Relaxed crystal structures

Ga5P3Se3 (Cc), relaxed in r2SCAN+rVV10:
{"group": "Cc", "cell": {"a": 7.713, "b": 23.199, "c": 6.655, "beta": 125.36}, "sites": [["Ga", "4a", 0, 0.2105, 0], ["Ga", "4a", -0.0007, 0.3746, -0.0036], ["Ga", "4a", -0.0261, 0.5436, -0.0188], ["Ga", "4a", 0.0001, 0.7076, 0.0042], ["Ga", "4a", 0.0037, 0.8753, 0.0133], ["P", "4a", 0.1261, 0.2094, 0.7521], ["P", "4a", 0.1263, 0.3759, 0.7492], ["P", "4a", 0.125, 0.7073, 0.7535], ["Se", "4a", 0.104, 0.0395, 0.7451], ["Se", "4a", 0.1405, 0.5403, 0.7583], ["Se", "4a", 0.1129, 0.8793, 0.7318]]}
